Relaxed structures from a DFT study of Ga on Co's site at the basal ⟨a⟩ edge dislocation in Co (P63/mmc)

They can include metastable forms and reference structures, such as a clean host or a free molecule. Learned potentials proposed many of the starting structures, and made any amorphous part.

The defect in the dipole's cell (Co743Ga, net moment 1232.2 μB), relaxed in RPBE with the first 504 atoms held:
744
Lattice="39.1538 0 0 0.0682 24.4975 2.1788 0 0 8.7151" pbc="T T T"
Co 9.427 5.296 0.511
Co 12.111 5.293 0.528
Co 4.012 5.225 0.642
Co 6.728 5.303 0.561
Co 14.832 5.261 0.603
Co 19.924 0.987 0.742
Co 1.569 1.085 0.725
Co 17.309 1.12 0.718
Co 4.181 1.202 0.7
Co 14.694 1.227 0.691
Co 6.795 1.272 0.68
Co 9.428 1.291 0.673
Co 12.07 1.279 0.676
Co 25.227 4.828 0.71
Co 27.77 4.785 0.712
Co 30.311 4.782 0.713
Co 32.853 4.818 0.712
Co 22.678 4.904 0.705
Co 35.397 4.888 0.71
Co 20.113 5.01 0.694
Co 37.952 4.985 0.704
Co 1.378 5.101 0.686
Co 17.511 5.135 0.667
Co 27.724 0.73 0.791
Co 25.126 0.775 0.777
Co 22.529 0.862 0.76
Co 5.88 9.446 0.857
Co 10.704 9.447 0.927
Co 8.297 9.457 0.914
Co 13.114 9.45 0.887
Co 8.098 3.301 1.234
Co 10.758 3.294 1.22
Co 2.815 3.167 1.345
Co 16.056 3.208 1.316
Co 5.452 3.277 1.287
Co 13.414 3.287 1.257
Co 29.032 2.748 1.447
Co 23.881 2.838 1.432
Co 26.457 2.773 1.443
Co 31.605 2.765 1.446
Co 34.178 2.823 1.438
Co 21.295 2.939 1.408
Co 36.756 2.914 1.421
Co 0.197 3.033 1.391
Co 18.688 3.068 1.37
Co 26.546 6.84 1.409
Co 29.05 6.818 1.407
Co 31.555 6.834 1.409
Co 24.046 6.899 1.417
Co 34.058 6.886 1.416
Co 21.556 6.989 1.432
Co 36.555 6.968 1.428
Co 39.034 7.077 1.449
Co 24.162 10.996 1.392
Co 21.711 11.099 1.433
Co 21.816 15.221 1.413
Co 19.091 7.109 1.463
Co 2.326 7.209 1.496
Co 16.668 7.256 1.538
Co 19.27 11.233 1.478
Co 16.831 11.371 1.524
Co 19.377 15.364 1.459
Co 16.923 15.485 1.489
Co 7.018 15.61 1.521
Co 9.498 15.634 1.53
Co 11.977 15.621 1.527
Co 14.454 15.571 1.511
Co 4.726 7.351 1.606
Co 4.603 11.448 1.552
Co 7.053 11.51 1.598
Co 9.497 11.519 1.625
Co 11.937 11.513 1.614
Co 14.385 11.471 1.573
Co 7.105 7.394 1.748
Co 14.284 7.38 1.679
Co 9.499 7.357 1.81
Co 11.901 7.366 1.789
Co 8.084 5.301 2.708
Co 10.768 5.293 2.689
Co 13.466 5.29 2.739
Co 2.685 5.163 2.847
Co 16.184 5.202 2.819
Co 5.364 5.279 2.782
Co 24.104 8.946 2.848
Co 26.58 8.887 2.831
Co 24.179 13.047 2.793
Co 21.736 13.16 2.842
Co 21.909 17.282 2.842
Co 23.828 0.813 2.948
Co 21.228 0.921 2.93
Co 0.264 1.021 2.915
Co 2.875 1.147 2.892
Co 18.617 1.054 2.909
Co 5.487 1.244 2.867
Co 16.001 1.18 2.883
Co 8.109 1.286 2.854
Co 10.75 1.288 2.852
Co 13.384 1.26 2.861
Co 26.499 4.802 2.89
Co 29.041 4.779 2.891
Co 31.582 4.795 2.891
Co 34.124 4.849 2.89
Co 23.953 4.862 2.887
Co 36.673 4.933 2.886
Co 0.084 5.042 2.875
Co 21.398 4.954 2.88
Co 18.818 5.07 2.862
Co 21.639 9.041 2.872
Co 19.189 9.169 2.905
Co 2.234 9.27 2.934
Co 19.297 13.301 2.887
Co 16.854 13.429 2.932
Co 19.474 17.422 2.902
Co 17 17.535 2.927
Co 14.507 17.618 2.94
Co 6.996 17.656 2.944
Co 9.501 17.681 2.947
Co 12.005 17.668 2.946
Co 17.234 21.588 2.938
Co 4.356 21.657 2.92
Co 6.929 21.723 2.91
Co 12.077 21.736 2.91
Co 14.652 21.68 2.919
Co 9.502 21.751 2.907
Co 26.424 0.747 2.964
Co 16.754 9.315 2.956
Co 4.665 9.403 2.997
Co 14.325 9.43 3.032
Co 4.591 13.5 2.958
Co 14.402 13.522 2.971
Co 7.047 13.562 2.987
Co 9.499 13.581 2.998
Co 11.949 13.57 2.994
Co 22.46 21.324 3.022
Co 19.834 21.465 2.972
Co 9.501 9.449 3.107
Co 7.091 9.462 3.068
Co 11.908 9.45 3.091
Co 6.774 3.299 3.437
Co 9.428 3.297 3.399
Co 12.088 3.293 3.412
Co 1.503 3.099 3.549
Co 17.375 3.14 3.523
Co 4.133 3.23 3.496
Co 14.736 3.26 3.465
Co 25.169 2.801 3.617
Co 27.744 2.755 3.625
Co 30.319 2.752 3.626
Co 32.892 2.789 3.622
Co 22.59 2.884 3.6
Co 35.466 2.864 3.609
Co 19.995 3.001 3.57
Co 38.051 2.971 3.586
Co 27.798 6.824 3.586
Co 30.302 6.821 3.586
Co 22.799 6.94 3.602
Co 25.295 6.865 3.591
Co 32.807 6.855 3.591
Co 35.308 6.923 3.6
Co 20.319 7.046 3.622
Co 37.798 7.02 3.615
Co 1.109 7.141 3.646
Co 22.936 11.042 3.591
Co 25.389 10.961 3.555
Co 20.49 11.164 3.634
Co 23.031 15.149 3.56
Co 20.598 15.294 3.617
Co 15.861 19.616 3.647
Co 5.689 19.667 3.643
Co 8.231 19.712 3.642
Co 10.772 19.718 3.642
Co 13.314 19.685 3.644
Co 21.213 23.411 3.63
Co 18.601 23.545 3.607
Co 3.012 23.633 3.595
Co 5.606 23.722 3.579
Co 13.402 23.739 3.573
Co 15.998 23.662 3.589
Co 8.2 23.768 3.565
Co 10.802 23.773 3.561
Co 17.873 7.18 3.671
Co 3.531 7.281 3.721
Co 18.051 11.304 3.68
Co 3.38 11.396 3.708
Co 15.61 11.429 3.727
Co 18.152 15.428 3.654
Co 15.69 15.533 3.68
Co 5.779 15.585 3.692
Co 8.258 15.627 3.706
Co 10.738 15.632 3.709
Co 13.216 15.601 3.699
Co 23.664 19.266 3.73
Co 21.01 19.397 3.677
Co 18.421 19.517 3.656
Co 23.829 23.294 3.657
Co 15.473 7.331 3.782
Co 5.828 11.487 3.755
Co 8.277 11.519 3.794
Co 10.717 11.517 3.803
Co 13.16 11.499 3.775
Co 5.916 7.396 3.861
Co 13.095 7.382 3.925
Co 8.299 7.373 3.97
Co 10.701 7.354 3.988
Co 6.728 5.302 4.919
Co 9.427 5.296 4.868
Co 12.111 5.294 4.886
Co 14.694 1.227 5.049
Co 6.795 1.272 5.037
Co 9.428 1.291 5.031
Co 12.07 1.279 5.034
Co 1.378 5.101 5.043
Co 17.511 5.135 5.024
Co 4.011 5.226 4.999
Co 14.831 5.261 4.96
Co 25.342 8.911 5.017
Co 27.82 8.871 5.004
Co 22.87 8.989 5.038
Co 22.956 13.097 4.997
Co 20.517 13.23 5.044
Co 23.109 17.205 4.966
Co 27.724 0.73 5.149
Co 25.126 0.775 5.135
Co 22.529 0.862 5.118
Co 19.924 0.987 5.099
Co 1.569 1.085 5.083
Co 17.309 1.12 5.075
Co 4.181 1.202 5.058
Co 25.227 4.828 5.067
Co 27.77 4.785 5.07
Co 30.311 4.782 5.07
Co 32.853 4.818 5.07
Co 22.678 4.904 5.063
Co 35.397 4.888 5.068
Co 20.113 5.01 5.052
Co 37.952 4.985 5.061
Co 20.412 9.102 5.065
Co 1.014 9.201 5.09
Co 17.97 9.241 5.106
Co 3.45 9.34 5.14
Co 18.077 13.368 5.088
Co 15.628 13.481 5.131
Co 20.697 17.355 5.057
Co 18.241 17.482 5.096
Co 5.744 17.63 5.119
Co 13.257 17.647 5.123
Co 15.755 17.58 5.113
Co 8.248 17.673 5.125
Co 10.753 17.679 5.126
Co 18.531 21.53 5.132
Co 15.941 21.639 5.106
Co 5.642 21.695 5.093
Co 8.215 21.742 5.087
Co 10.789 21.749 5.087
Co 13.364 21.713 5.092
Co 5.88 9.446 5.214
Co 15.539 9.382 5.171
Co 13.114 9.45 5.245
Co 5.819 13.536 5.153
Co 8.274 13.576 5.174
Co 10.724 13.579 5.176
Co 13.175 13.552 5.164
Co 23.78 21.263 5.231
Co 21.144 21.395 5.174
Co 10.704 9.447 5.285
Co 8.297 9.457 5.272
Co 5.452 3.278 5.645
Co 8.099 3.301 5.591
Co 10.759 3.294 5.577
Co 13.414 3.287 5.615
Co 0.197 3.033 5.748
Co 18.688 3.068 5.727
Co 2.815 3.167 5.703
Co 16.056 3.208 5.674
Co 24.162 10.996 5.749
Co 6.902 23.75 5.75
Co 9.5 23.775 5.739
Co 12.103 23.761 5.744
Co 29.031 2.748 5.805
Co 23.881 2.838 5.789
Co 26.457 2.773 5.801
Co 31.605 2.765 5.803
Co 34.178 2.823 5.795
Co 21.295 2.939 5.766
Co 36.756 2.914 5.778
Co 26.546 6.84 5.767
Co 29.05 6.818 5.765
Co 31.555 6.834 5.767
Co 24.046 6.899 5.774
Co 34.058 6.886 5.774
Co 21.556 6.989 5.789
Co 36.555 6.968 5.786
Co 19.091 7.109 5.82
Co 39.034 7.077 5.806
Co 21.711 11.099 5.791
Co 19.27 11.233 5.835
Co 21.816 15.221 5.771
Co 19.377 15.364 5.816
Co 16.923 15.485 5.847
Co 19.71 19.459 5.843
Co 17.138 19.57 5.829
Co 6.96 19.694 5.821
Co 9.501 19.72 5.82
Co 12.043 19.706 5.822
Co 14.587 19.655 5.824
Co 22.522 23.348 5.822
Co 25.137 23.254 5.847
Co 19.906 23.478 5.797
Co 17.298 23.608 5.777
Co 4.309 23.683 5.766
Co 14.7 23.706 5.76
Co 2.326 7.209 5.854
Co 16.668 7.256 5.895
Co 4.603 11.448 5.91
Co 16.831 11.371 5.882
Co 14.385 11.471 5.93
Co 7.018 15.61 5.879
Co 9.498 15.634 5.888
Co 11.977 15.621 5.884
Co 14.454 15.571 5.869
Co 22.325 19.331 5.877
Co 4.726 7.352 5.964
Co 14.284 7.38 6.036
Co 7.053 11.51 5.956
Co 9.497 11.519 5.982
Co 11.937 11.513 5.972
Co 7.105 7.393 6.106
Co 11.901 7.366 6.147
Co 9.498 7.357 6.167
Co 10.768 5.293 7.047
Co 5.364 5.28 7.14
Co 8.084 5.301 7.065
Co 13.467 5.29 7.097
Co 2.875 1.147 7.249
Co 5.487 1.244 7.225
Co 16.001 1.18 7.24
Co 8.109 1.286 7.211
Co 10.75 1.288 7.21
Co 13.385 1.26 7.218
Co 26.499 4.802 7.247
Co 29.041 4.779 7.249
Co 31.582 4.795 7.249
Co 34.124 4.849 7.248
Co 23.953 4.862 7.244
Co 36.673 4.933 7.244
Co 0.084 5.042 7.233
Co 21.398 4.954 7.237
Co 18.818 5.07 7.22
Co 2.685 5.163 7.205
Co 16.184 5.202 7.176
Co 24.104 8.946 7.205
Co 26.58 8.887 7.188
Co 21.639 9.041 7.229
Co 24.179 13.047 7.151
Co 21.736 13.16 7.199
Co 19.297 13.3 7.245
Co 21.909 17.282 7.2
Co 26.424 0.747 7.322
Co 23.828 0.813 7.305
Co 21.228 0.921 7.288
Co 0.264 1.021 7.273
Co 18.617 1.054 7.266
Co 19.189 9.169 7.262
Co 2.234 9.27 7.291
Co 16.754 9.314 7.314
Co 16.854 13.429 7.289
Co 4.591 13.5 7.315
Co 14.402 13.522 7.328
Co 7.047 13.562 7.345
Co 19.474 17.422 7.259
Co 17.001 17.535 7.285
Co 14.507 17.618 7.297
Co 6.996 17.656 7.302
Co 9.501 17.681 7.305
Co 12.005 17.668 7.304
Co 19.834 21.465 7.33
Co 17.234 21.588 7.296
Co 4.356 21.658 7.278
Co 6.929 21.723 7.268
Co 12.077 21.736 7.267
Co 14.652 21.68 7.276
Co 9.502 21.751 7.265
Co 4.665 9.403 7.354
Co 14.325 9.43 7.389
Co 7.091 9.461 7.426
Co 11.908 9.45 7.449
Co 9.499 13.581 7.356
Co 11.949 13.57 7.351
Co 22.461 21.324 7.38
Co 9.501 9.449 7.464
Co 6.773 3.299 7.794
Co 9.428 3.296 7.756
Co 12.088 3.293 7.769
Co 14.736 3.26 7.823
Co 19.995 3.001 7.927
Co 38.051 2.971 7.944
Co 1.503 3.099 7.906
Co 17.375 3.14 7.881
Co 4.133 3.23 7.853
Co 27.798 6.824 7.944
Co 30.302 6.821 7.944
Co 25.295 6.865 7.948
Co 32.807 6.855 7.948
Co 22.936 11.042 7.948
Co 25.389 10.961 7.912
Co 23.031 15.149 7.917
Co 5.605 23.722 7.937
Co 13.402 23.739 7.93
Co 15.998 23.662 7.947
Co 8.2 23.768 7.922
Co 10.802 23.773 7.919
Co 25.169 2.801 7.975
Co 27.744 2.755 7.982
Co 30.319 2.752 7.983
Co 32.892 2.789 7.979
Co 22.59 2.884 7.958
Co 35.466 2.864 7.967
Co 22.799 6.94 7.959
Co 35.308 6.923 7.958
Co 20.319 7.046 7.98
Co 37.798 7.02 7.973
Co 1.109 7.141 8.003
Co 17.873 7.18 8.028
Co 20.49 11.164 7.992
Co 18.051 11.304 8.037
Co 20.598 15.294 7.975
Co 18.152 15.428 8.011
Co 15.69 15.532 8.037
Co 5.779 15.585 8.049
Co 21.01 19.397 8.035
Co 18.421 19.517 8.013
Co 15.861 19.616 8.005
Co 5.689 19.667 8
Co 8.231 19.712 7.999
Co 10.772 19.718 8
Co 13.314 19.685 8.001
Co 23.829 23.294 8.014
Co 21.214 23.411 7.987
Co 18.601 23.545 7.965
Co 3.012 23.633 7.953
Co 3.531 7.281 8.078
Co 15.473 7.33 8.139
Co 3.38 11.396 8.066
Co 15.61 11.429 8.085
Co 5.828 11.487 8.112
Co 13.16 11.5 8.132
Co 8.258 15.627 8.063
Co 10.738 15.632 8.067
Co 13.216 15.601 8.056
Co 23.664 19.265 8.088
Co 5.916 7.397 8.218
Co 8.276 11.519 8.152
Co 10.717 11.517 8.16
Co 8.298 7.372 8.327
Co 10.701 7.354 8.346
Co 13.095 7.382 8.282
Co 23.109 17.205 9.323
Co 25.342 8.911 9.374
Co 27.82 8.871 9.362
Co 22.87 8.989 9.395
Co 20.412 9.102 9.423
Co 1.014 9.201 9.448
Co 22.956 13.097 9.354
Co 20.517 13.23 9.401
Co 18.077 13.368 9.446
Co 20.697 17.355 9.415
Co 5.642 21.695 9.45
Co 8.215 21.742 9.444
Co 10.789 21.749 9.444
Co 13.364 21.713 9.449
Co 17.97 9.241 9.464
Co 3.45 9.34 9.498
Co 15.539 9.382 9.529
Co 5.819 13.536 9.511
Co 15.628 13.481 9.489
Co 8.274 13.576 9.531
Co 10.724 13.579 9.534
Co 13.175 13.551 9.521
Co 18.241 17.482 9.453
Co 5.744 17.63 9.477
Co 13.257 17.647 9.48
Co 15.755 17.58 9.471
Co 8.248 17.673 9.482
Co 10.753 17.679 9.484
Co 21.144 21.395 9.532
Co 18.531 21.53 9.49
Co 15.941 21.639 9.463
Co 23.78 21.263 9.588
Co 17.298 23.608 10.134
Co 4.309 23.683 10.124
Co 6.902 23.75 10.108
Co 14.7 23.706 10.117
Co 9.5 23.776 10.097
Co 12.103 23.761 10.102
Co 22.325 19.33 10.234
Co 19.71 19.459 10.2
Co 17.138 19.57 10.187
Co 6.96 19.694 10.178
Co 9.501 19.72 10.178
Co 12.043 19.706 10.179
Co 14.587 19.655 10.181
Co 22.522 23.348 10.18
Co 25.137 23.254 10.204
Co 19.906 23.478 10.154
Co 38.116 0.957 0.746
Co 30.325 0.728 0.792
Co 32.923 0.764 0.78
Co 35.516 0.842 0.763
Co 24.245 15.088 1.342
Co 26.615 10.937 1.364
Co 29.065 10.918 1.356
Co 31.517 10.925 1.363
Co 33.972 10.973 1.385
Co 36.427 11.067 1.426
Co 36.334 15.193 1.408
Co 38.873 11.198 1.466
Co 2.16 11.332 1.507
Co 38.775 15.329 1.453
Co 2.074 15.454 1.482
Co 4.542 15.549 1.504
Co 29.075 17.146 2.539
Co 26.673 17.124 2.585
Co 31.436 17.114 2.582
Co 26.628 12.99 2.748
Co 29.07 12.981 2.729
Co 31.51 12.982 2.747
Co 24.298 17.137 2.714
Ga 33.86 17.135 2.702
Co 29.059 8.865 2.824
Co 31.538 8.879 2.83
Co 34.017 8.929 2.846
Co 33.965 13.01 2.788
Co 36.414 13.128 2.835
Co 36.281 17.25 2.836
Co 36.815 0.896 2.934
Co 36.489 9.017 2.867
Co 38.946 9.134 2.893
Co 38.851 13.265 2.879
Co 2.14 13.396 2.918
Co 38.684 17.39 2.9
Co 2.005 17.506 2.922
Co 4.494 17.596 2.935
Co 1.774 21.558 2.941
Co 29.025 0.724 2.972
Co 31.625 0.74 2.966
Co 34.219 0.797 2.951
Co 35.705 21.306 3.024
Co 38.328 21.435 2.975
Co 25.1 21.222 3.081
Co 27.749 21.206 3.127
Co 30.412 21.201 3.128
Co 33.058 21.219 3.089
Co 27.87 15.049 3.432
Co 30.277 15.049 3.431
Co 27.841 10.923 3.537
Co 30.29 10.92 3.537
Co 32.692 15.004 3.483
Co 25.458 15.054 3.483
Co 32.743 10.945 3.552
Co 35.202 11.014 3.586
Co 37.652 11.132 3.626
Co 35.132 15.08 3.564
Co 37.56 15.26 3.613
Co 0.848 15.395 3.647
Co 3.144 19.59 3.646
Co 36.957 23.386 3.636
Co 0.411 23.512 3.614
Co 0.94 11.265 3.665
Co 3.307 15.506 3.672
Co 34.492 19.29 3.747
Co 37.148 19.371 3.68
Co 0.585 19.487 3.655
Co 26.447 23.228 3.675
Co 29.085 23.209 3.681
Co 31.72 23.225 3.677
Co 34.343 23.278 3.66
Co 26.386 19.205 3.811
Co 29.074 19.207 3.842
Co 31.76 19.196 3.815
Co 27.873 17.139 4.73
Co 30.273 17.139 4.731
Co 25.487 17.112 4.819
Co 32.654 17.093 4.845
Co 25.404 13.011 4.948
Co 27.85 12.983 4.913
Co 30.289 12.979 4.912
Co 32.736 12.997 4.947
Co 30.298 8.868 5.004
Co 32.778 8.9 5.016
Co 35.255 8.968 5.035
Co 35.19 13.072 4.992
Co 37.632 13.197 5.037
Co 35.064 17.191 4.975
Co 30.325 0.728 5.149
Co 32.923 0.763 5.137
Co 35.516 0.842 5.122
Co 38.115 0.957 5.104
Co 37.719 9.072 5.058
Co 0.918 13.332 5.077
Co 3.365 13.452 5.117
Co 37.472 17.325 5.056
Co 0.765 17.451 5.091
Co 3.248 17.555 5.109
Co 0.478 21.499 5.135
Co 3.067 21.612 5.108
Co 34.388 21.247 5.239
Co 37.02 21.369 5.177
Co 26.423 21.207 5.287
Co 29.08 21.205 5.311
Co 31.739 21.199 5.289
Co 26.667 15.046 5.632
Co 31.481 15.039 5.632
Co 29.074 15.052 5.604
Co 26.615 10.937 5.722
Co 29.065 10.918 5.714
Co 31.516 10.928 5.72
Co 33.972 10.975 5.744
Co 24.245 15.088 5.7
Co 33.91 15.062 5.697
Co 36.428 11.07 5.784
Co 38.874 11.198 5.824
Co 36.342 15.194 5.766
Co 38.779 15.33 5.811
Co 2.076 15.454 5.84
Co 38.451 19.43 5.844
Co 1.867 19.541 5.828
Co 4.417 19.632 5.823
Co 33.034 23.242 5.847
Co 35.65 23.326 5.826
Co 38.262 23.447 5.803
Co 1.713 23.575 5.783
Co 2.16 11.332 5.865
Co 4.542 15.549 5.861
Co 35.841 19.309 5.886
Co 27.764 23.214 5.858
Co 30.406 23.211 5.858
Co 25.024 19.218 5.951
Co 27.735 19.205 6.014
Co 30.412 19.204 6.014
Co 33.13 19.206 5.952
Co 26.678 17.123 6.94
Co 29.077 17.145 6.9
Co 31.48 17.123 6.936
Co 26.628 12.99 7.105
Co 29.07 12.981 7.087
Co 31.512 12.981 7.104
Co 33.962 13.025 7.146
Co 24.3 17.137 7.072
Co 33.86 17.11 7.059
Co 29.058 8.865 7.181
Co 31.538 8.879 7.187
Co 34.017 8.93 7.204
Co 36.489 9.017 7.225
Co 36.41 13.13 7.192
Co 38.85 13.266 7.236
Co 36.249 17.252 7.192
Co 29.024 0.725 7.33
Co 31.625 0.74 7.323
Co 34.22 0.797 7.308
Co 36.815 0.896 7.292
Co 38.946 9.134 7.251
Co 2.14 13.396 7.276
Co 38.684 17.39 7.255
Co 2.002 17.506 7.281
Co 4.494 17.596 7.293
Co 38.328 21.434 7.333
Co 1.774 21.558 7.299
Co 25.1 21.222 7.438
Co 33.061 21.211 7.441
Co 35.704 21.302 7.385
Co 27.75 21.206 7.484
Co 30.406 21.206 7.485
Co 27.871 15.05 7.79
Co 30.278 15.045 7.789
Co 32.691 15.046 7.833
Co 25.459 15.054 7.841
Co 27.841 10.924 7.895
Co 30.29 10.919 7.894
Co 32.743 10.946 7.908
Co 35.2 11.018 7.94
Co 35.122 15.119 7.906
Co 37.651 11.132 7.983
Co 0.94 11.265 8.023
Co 37.554 15.261 7.97
Co 0.847 15.396 8.005
Co 3.307 15.506 8.03
Co 37.148 19.368 8.036
Co 0.584 19.486 8.013
Co 3.143 19.59 8.004
Co 26.447 23.228 8.033
Co 29.084 23.211 8.039
Co 31.724 23.222 8.033
Co 34.341 23.277 8.016
Co 36.956 23.383 7.993
Co 0.411 23.512 7.972
Co 34.485 19.246 8.085
Co 26.386 19.205 8.167
Co 29.071 19.206 8.203
Co 31.745 19.21 8.158
Co 27.871 17.139 9.089
Co 30.269 17.135 9.084
Co 32.656 17.124 9.143
Co 25.487 17.112 9.176
Co 25.404 13.011 9.305
Co 27.85 12.983 9.27
Co 30.29 12.978 9.27
Co 32.736 12.999 9.3
Co 35.19 13.069 9.346
Co 35.059 17.178 9.283
Co 30.298 8.867 9.361
Co 32.777 8.899 9.373
Co 35.255 8.969 9.392
Co 37.72 9.072 9.415
Co 37.629 13.198 9.394
Co 0.917 13.333 9.435
Co 37.464 17.323 9.408
Co 3.364 13.452 9.475
Co 0.763 17.451 9.45
Co 3.247 17.554 9.466
Co 37.018 21.365 9.536
Co 0.477 21.498 9.493
Co 3.067 21.611 9.465
Co 26.423 21.206 9.644
Co 31.737 21.207 9.643
Co 34.384 21.249 9.589
Co 29.08 21.206 9.671
Co 26.668 15.047 9.99
Co 29.075 15.05 9.961
Co 31.485 15.041 9.982
Co 33.902 15.024 10.036
Co 1.712 23.574 10.14
Co 35.834 19.303 10.234
Co 38.448 19.429 10.202
Co 1.866 19.54 10.186
Co 4.417 19.632 10.18
Co 27.764 23.214 10.216
Co 30.405 23.214 10.217
Co 33.036 23.244 10.206
Co 35.649 23.327 10.183
Co 38.261 23.447 10.16
Co 25.025 19.218 10.309
Co 33.099 19.251 10.299
Co 27.733 19.206 10.372
Co 30.42 19.203 10.369
